Computed properties of LiCu2TaTe4 (P-42m)

This crystal was derived from LiCu2TaSe4 (P-42m; itself a constructed crystal) by replacing Se by Te.

How was it computed?
Structure relaxed by r2SCAN in our DFT code. Also run on that structure: the hybrid HSE06 (VASP). Relaxed separately: PBEsol (Quantum ESPRESSO).

Computing times, on virtual CPUs of a shared AMD EPYC server
Method | k-points | One run
r2SCAN (our DFT code) | 5×5×4 | 62 s on 1 CPU
PBEsol (Quantum ESPRESSO) | 5×5×4 | not given
LMBJ (VASP) | 5×5×4 | not given
LAK (VASP) | 5×5×4 | not given
r2SCANh (our DFT code) | 3×3×2 | 75 s on 1 CPU
HSE06 (VASP) | 3×3×2 | not given
One run is the wall time to compute the 8-atom cell from scratch, at fixed geometry with those k-points, plus any analysis of its bands, orbitals and charges, which differs between methods.

Spin-orbit coupling is left out of the properties listed below, though the crystal holds Te.

What does the calculation predict?
Property | Method and value
Band gap (eV) | r2SCAN gives 1.25, HSE06 gives 1.73, PBEsol gives 0.94
Formation energy (eV/atom) | r2SCAN gives −0.482, PBEsol gives −0.318
Volume per atom (Å³) | r2SCAN gives 29.20, PBEsol gives 27.47
Mean static permittivity | r2SCAN gives 7.2, PBEsol gives 8.5
Harmonic-mean electron mass (m_e) | r2SCAN gives 0.923

In r2SCAN the gap is indirect; the valence edge is mainly Te p and Cu d; the conduction edge is mainly Ta d and Te p.

What is known of its stability?
At 0 K, r2SCAN finds no imaginary vibration at the zone centre.

Where are the atoms?
The crystal is tetragonal (P-42m). Its primitive cell in JSON:
{"lattice_angstrom": [[5.9409, 0.0, 0.0], [0.0, 5.9409, 0.0], [0.0, 0.0, 6.6184]], "species": ["Li", "Cu", "Cu", "Te", "Te", "Te", "Te", "Ta"], "fractional": [[0.0, 0.0, 0.0], [0.5, 0.0, 0.5], [0.0, 0.5, 0.5], [0.256, 0.256, 0.268], [0.256, 0.744, 0.732], [0.744, 0.744, 0.268], [0.744, 0.256, 0.732], [0.0, 0.0, 0.5]]}